Relaxed surfaces of MoGeO4 (C2/m)

Miller indices refer to the conventional cell with roughly a = 9.2 Å, b = 5.7 Å, c = 4.6 Å, beta = 91.0°. A slab's termination, or an adsorbate's site, needn't be the most stable one. Unless it was free, the lattice is the bulk crystal's, which may come from another functional.

A (20-1) slab (16 Ge, 16 Mo and 64 O atoms, net moment 2 μB), relaxed in r2SCAN:
96
Lattice="7.0568 0 0 2.5054 10.3809 0 0 0 27.6642" pbc="T T F"
O 2.235 3.116 7.041
O 7.127 8.342 7.167
O 3.258 0.545 7.359
O 8.077 5.681 7.38
O 5.604 6.243 8.429
Mo 7.483 7.087 8.397
O 5.781 0.112 8.501
O 0.847 1.1 8.541
Mo 2.621 2.096 8.53
O 4.605 2.71 8.531
O 6.8 3.58 8.516
O 3.484 5.253 8.546
O 2.362 7.877 8.491
O 4.508 8.795 8.484
Mo 6.397 9.681 8.525
Mo 1.685 4.272 8.595
Ge 5.162 4.463 8.778
Ge 2.892 9.666 8.772
Ge 3.965 7.044 8.937
Ge 6.233 1.86 8.976
O 3.322 0.674 9.942
O 8.116 5.782 9.912
O 6.915 8.337 9.948
O 2.101 3.159 10.164
O 5.184 4.486 10.529
O 2.889 9.699 10.519
O 6.249 1.879 10.742
O 3.993 7.062 10.699
Ge 3.363 0.613 11.788
Ge 8.136 5.805 11.771
O 2.74 4.943 11.947
O 6.414 6.555 11.912
O 8.635 7.611 11.885
O 5.268 9.217 11.903
O 7.552 10.136 11.887
O 1.622 1.353 11.99
O 3.867 2.424 11.963
O 7.498 4.021 11.977
Ge 6.922 8.356 11.96
Mo 6.918 0.427 12.124
Ge 2.13 3.171 12.059
Mo 5.636 3.348 12.131
Mo 4.639 5.618 12.088
Mo 3.363 8.537 12.08
O 4.024 7.089 13.395
O 6.29 1.892 13.468
O 5.105 4.446 13.635
O 2.802 9.672 13.627
O 3.38 0.6 13.716
O 8.135 5.815 13.699
O 2.159 3.181 13.94
O 6.947 8.378 13.876
Mo 1.545 4.648 15.247
Mo 7.605 6.918 15.204
Mo 6.318 9.847 15.22
Mo 2.819 1.735 15.264
O 5.74 6.247 15.346
Ge 4.052 7.1 15.271
O 4.557 8.921 15.349
O 0.913 1.054 15.442
Ge 6.318 1.909 15.402
O 6.827 3.707 15.44
O 3.44 5.325 15.383
O 2.314 7.847 15.37
O 5.684 0.135 15.452
O 4.61 2.656 15.471
Ge 5.105 4.465 15.547
Ge 2.816 9.659 15.55
O 2.177 3.199 16.647
O 6.989 8.39 16.597
O 3.303 0.575 16.828
O 8.059 5.787 16.8
O 4.085 7.12 17.156
O 5.126 4.507 17.397
O 2.834 9.622 17.395
O 6.327 1.882 17.457
Ge 2.183 3.215 18.412
Ge 7.001 8.398 18.364
Ge 3.303 0.596 18.572
Ge 8.077 5.796 18.551
O 2.689 5.001 18.799
Mo 4.486 6.016 18.753
O 6.443 6.679 18.833
O 8.634 7.548 18.801
Mo 3.558 8.153 18.767
O 5.333 9.164 18.792
Mo 6.858 0.559 18.901
O 1.685 1.446 18.887
O 3.803 2.394 18.864
Mo 5.664 3.291 18.941
O 7.615 4.033 18.902
O 7.453 10.143 18.881
O 6.253 1.907 20.045
O 2.891 9.698 19.995
O 5.124 4.557 20.053
O 3.957 7.137 20.28

A (001) slab (12 Ge, 12 Mo and 48 O atoms), relaxed in r2SCAN:
72
Lattice="5.4261 0 0 0.4901 9.6684 0 0 0 28.6243" pbc="T T F"
Ge 4.635 3.008 7.415
Ge 3.252 0.295 7.542
O 0.541 7.049 8.238
O 3.097 2.139 8.329
O 4.447 4.583 8.348
O 2.091 9.579 8.383
O 0.289 2.305 8.809
O 1.941 4.5 9.016
O 3.229 7.079 8.989
O 4.823 9.441 8.963
Mo 5.073 7.475 9.571
Mo 0.634 0.529 9.733
Mo 3.592 5.394 9.698
Mo 1.954 2.786 9.757
O 1.064 8.444 10.735
O 2.18 1.109 10.807
O 3.506 3.574 10.778
O 5.133 5.904 10.775
O 4.777 1.204 11.241
O 2.295 6.009 11.247
O 0.786 3.545 11.255
O 3.757 8.404 11.27
Ge 2.231 7.722 12.022
Ge 3.398 0.319 12.149
Ge 4.655 2.873 12.072
Ge 0.923 5.18 12.169
O 3.233 2.034 13
O 4.759 4.539 12.993
O 0.764 6.889 12.977
O 2.277 9.38 13.006
O 0.372 2.188 13.422
O 3.321 7.018 13.429
O 2.036 4.488 13.508
O 4.999 9.332 13.52
Mo 0.724 0.528 14.434
Mo 2.007 2.633 14.44
Mo 3.676 5.365 14.444
Mo 4.972 7.464 14.429
O 3.648 3.497 15.354
O 5.325 5.812 15.445
O 1.185 8.341 15.366
O 2.36 0.973 15.451
O 4.924 1.126 15.873
O 0.944 3.449 15.868
O 2.457 5.94 15.896
O 3.888 8.289 15.881
Ge 4.758 2.842 16.725
Ge 2.298 7.649 16.704
Ge 3.502 0.287 16.802
Ge 0.99 5.107 16.851
O 3.38 1.956 17.632
O 4.89 4.425 17.603
O 0.926 6.819 17.627
O 2.435 9.284 17.619
O 0.551 2.051 18.066
O 2.157 4.384 18.138
O 3.514 6.924 18.097
O 5.141 9.254 18.095
Mo 0.777 0.374 19.116
Mo 2.097 2.631 19.14
Mo 5.055 7.434 19.175
Mo 3.574 5.353 19.302
O 3.824 3.388 19.91
O 5.418 5.749 19.885
O 1.28 8.329 19.858
O 2.442 0.856 20.064
O 5.06 1.022 20.544
O 1.13 3.25 20.49
O 4.2 8.246 20.525
O 2.68 5.78 20.634
Ge 4.906 2.866 21.331
Ge 3.522 0.153 21.458

A (31-1) slab (12 Ge, 12 Mo and 48 O atoms), relaxed in r2SCAN:
72
Lattice="7.0568 0 0 0.6952 7.2971 0 0 0 29.1944" pbc="T T F"
O 6.397 4.247 7.027
O 5.954 1.663 7.522
Ge 1.904 3.486 7.896
Mo 5.338 3.64 8.186
O 3.577 2.611 8.32
O 1.386 1.717 8.704
O 4.581 5.23 8.778
O 0.702 6.619 8.806
Mo 6.53 1.048 9.037
O 4.603 0.426 9.526
Ge 2.967 1.282 9.502
O 1.828 4.254 9.634
O 6.035 2.974 9.841
O 3.096 6.881 10.108
Ge 4.793 6.11 10.34
Mo 1.345 5.97 10.554
O 6.489 5.379 10.829
O 7.097 0.617 11.025
O 2.961 2.093 11.079
O 4.204 4.555 11.286
Mo 2.32 3.998 11.564
Ge 5.892 3.871 11.739
O 0.56 3.144 11.956
O 4.841 6.983 12.032
O 5.38 2.19 12.415
O 1.79 5.675 12.449
Ge 7.115 1.47 12.663
Mo 3.622 1.37 12.932
O 1.743 0.773 13.186
O 3.004 3.293 13.43
O 5.907 4.722 13.413
O 7.177 7.258 13.615
Mo 5.301 6.662 13.935
Ge 1.796 6.552 14.134
O 3.538 5.832 14.343
O 7.1 2.346 14.371
O 4.089 1.066 14.823
O 1.288 4.877 14.852
Ge 3.031 4.157 15.061
Mo 6.583 4.047 15.259
O 4.707 3.451 15.58
O 1.127 0.119 15.764
O 5.976 5.987 15.782
O 2.388 2.639 16.008
Mo 0.509 2.042 16.262
Ge 4.074 1.941 16.531
O 3.037 5.034 16.745
O 5.808 1.222 16.78
O 3.572 0.268 17.238
O 7.043 3.726 17.163
Ge 5.991 6.838 17.455
Mo 2.507 6.711 17.63
O 0.623 6.154 17.908
O 1.171 1.319 18.115
O 4.091 2.795 18.17
O 5.394 5.329 18.365
Mo 3.482 4.739 18.64
Ge 7.091 4.599 18.855
O 1.731 3.828 19.086
O 5.153 0.438 19.354
O 2.999 6.455 19.56
Ge 1.165 2.13 19.692
O 6.586 2.986 19.669
Mo 4.659 2.364 20.157
O 4.125 4.09 20.388
O 7.302 5.479 20.417
O 2.745 1.695 20.491
O 0.554 0.801 20.875
Mo 6.546 7.069 21.009
Ge 2.922 7.223 21.298
O 5.235 1.749 21.673
O 5.486 6.462 22.167

A (11-1) slab (8 Ge, 8 Mo and 32 O atoms, net moment 4 μB), relaxed in r2SCAN:
48
Lattice="5.4261 0 0 -2.3543 6.6525 0 0 0 27.3971" pbc="T T F"
O 2.902 5.123 6.465
O 0.562 4.732 7.734
Ge 3.724 2.542 7.777
Mo 2.385 5.902 7.857
O 0.701 0.462 8.056
O 3.406 0.664 8.127
O 2.07 2.559 8.859
Mo 0.902 4.064 9.338
Ge 1.937 0.757 9.354
O -0.682 2.844 9.36
O 2.652 5.107 9.586
O -0.283 5.642 10.02
O 0.508 0.781 10.683
O 3.081 1.175 10.801
Ge -1.658 5.638 11.237
Mo -0.733 2.178 11.295
O 0.886 3.498 11.351
O 3.593 3.816 11.696
O 2.137 5.745 12.21
Mo 3.421 0.703 12.725
Ge 2.027 3.932 12.744
O -0.585 6.073 12.688
O -0.385 1.727 13.188
O 2.171 2.132 13.339
O 0.642 3.974 14.035
O 3.198 4.379 14.186
Ge 0.785 2.174 14.63
Mo -0.608 5.403 14.649
O 3.398 0.033 14.687
O 0.676 0.361 15.164
O -0.781 2.29 15.678
O 1.926 2.608 16.023
Ge 4.471 0.468 16.137
Mo 3.545 3.928 16.079
O -0.269 4.931 16.573
O 2.305 5.325 16.691
O 3.095 0.464 17.354
O 0.16 0.999 17.788
Mo 1.911 2.042 18.036
O 3.494 3.262 18.015
Ge 0.875 5.349 18.02
O 0.743 3.547 18.515
O -0.594 5.442 19.248
O 2.111 5.644 19.318
Mo 0.427 0.204 19.518
O 2.251 1.374 19.64
Ge -0.912 3.564 19.597
O -0.09 0.983 20.91
